Relaxed point defects in ZnIn2SnSb4 (I-42m)

Each is one defect in a periodic cell, named by the atoms that it adds and removes. Nearby atoms may have rearranged, and its site needn't be the most stable one. Unless it was free, the lattice is the bulk crystal's, which may come from another functional.

One interstitial H atom (HIn12Sb24Sn6Zn6, charge +1), loosely relaxed in HSE06:
49
Lattice="3.215 -9.645 -6.4595 3.215 9.645 -6.4595 9.645 -3.215 6.4595" pbc="T T T"
In 6.432 -3.234 -9.707
In 9.731 -0.092 -9.596
In 6.341 3.32 -9.588
Sb 4.744 -4.747 -8.026
Sb 8.071 -1.694 -8.001
Sb 4.737 1.649 -8.006
Sn 6.535 -6.321 -6.528
Zn 3.23 -3.191 -6.468
Zn 9.666 -3.203 -6.472
Sn 6.432 0.009 -6.452
Zn 9.641 3.207 -6.463
Sn 12.867 -0.007 -6.435
Sn 6.404 6.428 -6.433
H 4.056 -8.735 -5.714
Sb 14.465 -4.814 -4.876
Sb 8.146 -4.712 -4.871
Sb 4.754 -1.663 -4.899
Sb 11.176 -1.666 -4.903
Sb 8.106 1.673 -4.901
Sb 4.741 4.733 -4.904
Sb 5.032 -7.815 -4.636
In 12.835 3.196 -3.264
In 9.616 6.407 -3.258
In 9.657 -6.438 -3.228
In 6.421 -3.198 -3.231
In 12.831 -3.207 -3.236
In 3.209 0.021 -3.249
In 9.637 0 -3.23
In 6.43 3.208 -3.244
Sb 11.272 -11.297 -1.604
Sb 11.313 -4.887 -1.551
Sb 1.562 -1.587 -1.609
Sb 7.971 -1.547 -1.557
Sb 4.895 1.532 -1.563
Sb 11.309 1.539 -1.563
Sb 7.959 4.877 -1.563
Sb 8.001 -7.974 -1.527
Sb 4.889 -4.849 -1.518
Zn 12.567 6.129 -0.273
Sn 9.636 -3.219 -0.006
Zn 6.439 -0.008 -0.012
Zn 12.847 -0.003 -0.016
Sn 9.607 3.179 -0.019
Sb 11.324 -7.953 1.537
Sb 7.959 -4.893 1.543
Sb 4.886 -1.548 1.538
Sb 11.309 -1.545 1.543
Sb 7.955 1.518 1.564
In 9.66 -0.007 3.211

One interstitial H atom (HIn12Sb24Sn6Zn6, charge -1), relaxed in HSE06:
49
Lattice="3.215 -9.645 -6.4595 3.215 9.645 -6.4595 9.645 -3.215 6.4595" pbc="T T T"
In 6.495 -3.145 -9.767
In 9.662 -0.025 -9.688
Sb 4.337 -4.321 -8.409
Sb 8.151 -1.709 -7.99
Sb 4.789 1.642 -8.013
Sn 6.279 -6.28 -6.674
Sn 6.456 -0.037 -6.462
Zn 3.229 3.194 -6.464
Sn 6.455 6.397 -6.46
Zn 9.666 -3.284 -6.41
Zn 3.155 -3.16 -6.338
Sb 14.584 -4.707 -4.979
Sb 4.863 -8.107 -4.928
Sb 8.113 -4.868 -4.938
Sb 4.802 -1.705 -4.871
Sb 11.217 -1.7 -4.9
Sb 8.125 1.651 -4.907
Sb 4.785 4.715 -4.893
In 9.682 -6.462 -3.255
In 6.516 -3.285 -3.267
In 3.288 -6.514 -3.241
In 12.905 -3.249 -3.242
In 3.285 -0.005 -3.217
In 9.666 -0.023 -3.237
In 6.436 3.141 -3.202
In 9.672 6.398 -3.226
H 12.965 -6.511 -2.989
Sb 11.351 -11.324 -1.572
Sb 8.007 -8 -1.562
Sb 4.917 -4.909 -1.566
Sb 11.332 -4.901 -1.56
Sb 1.583 -1.56 -1.563
Sb 7.973 -1.559 -1.572
Sb 11.328 1.53 -1.552
Sb 7.987 4.857 -1.565
Sb 4.876 1.539 -1.492
Zn 6.406 -0.045 -0.056
Sn 9.674 -9.663 -0.001
Zn 6.459 -6.45 -0.012
Sn 9.649 -3.22 -0.044
Zn 0.076 0.042 -0.016
Sn 9.661 3.208 0.003
Sb 11.343 -1.589 1.549
Sb 7.932 1.504 1.473
Sb 11.341 -8.025 1.609
Sb 8 -4.904 1.55
Sb 4.911 -1.575 1.565
In 9.605 -0.035 3.123
In 9.668 -6.443 3.237

One interstitial H atom (HIn12Sb24Sn6Zn6, atomic moments summing to 0.5 μB), loosely relaxed in HSE06:
49
Lattice="3.215 -9.645 -6.4595 3.215 9.645 -6.4595 9.645 -3.215 6.4595" pbc="T T T"
In 6.426 -3.23 -9.71
In 9.726 -0.099 -9.599
In 6.33 3.311 -9.59
Sb 4.737 -4.732 -8.029
Sb 8.076 -1.701 -7.997
Sb 4.727 1.651 -7.997
Sn 6.521 -6.335 -6.534
Zn 9.665 -3.212 -6.477
Sn 6.426 -0.002 -6.452
Zn 9.638 3.203 -6.471
Sn 12.854 -0.004 -6.439
Sn 6.406 6.416 -6.44
H 4.084 -8.741 -5.699
Sb 14.473 -4.801 -4.881
Sb 8.147 -4.711 -4.885
Sb 4.747 -1.673 -4.892
Sb 11.17 -1.67 -4.896
Sb 8.112 1.673 -4.908
Sb 4.736 4.731 -4.895
Sb 5.041 -7.809 -4.602
In 6.436 3.207 -3.251
In 12.84 3.202 -3.26
In 9.621 6.417 -3.257
In 9.646 -6.436 -3.236
In 6.425 -3.208 -3.239
In 12.828 -3.21 -3.237
In 3.215 0.021 -3.247
In 9.636 0 -3.23
Sb 11.282 -11.287 -1.595
Sb 11.315 -4.892 -1.553
Sb 1.568 -1.573 -1.598
Sb 7.966 -1.542 -1.56
Sb 4.916 1.529 -1.567
Sb 11.316 1.54 -1.56
Sb 7.965 4.885 -1.567
Sb 7.993 -7.961 -1.533
Sb 4.9 -4.861 -1.525
Zn 12.575 6.143 -0.272
Zn 12.865 -6.412 -0.016
Sn 9.631 -3.223 -0.011
Zn 6.436 -0.014 -0.018
Zn 12.837 -0.009 -0.011
Sn 9.605 3.18 -0.017
Sb 11.326 -7.948 1.538
Sb 4.891 -1.542 1.534
Sb 11.309 -1.543 1.549
Sb 7.956 -4.893 1.552
Sb 7.948 1.517 1.57
In 9.656 0 3.208
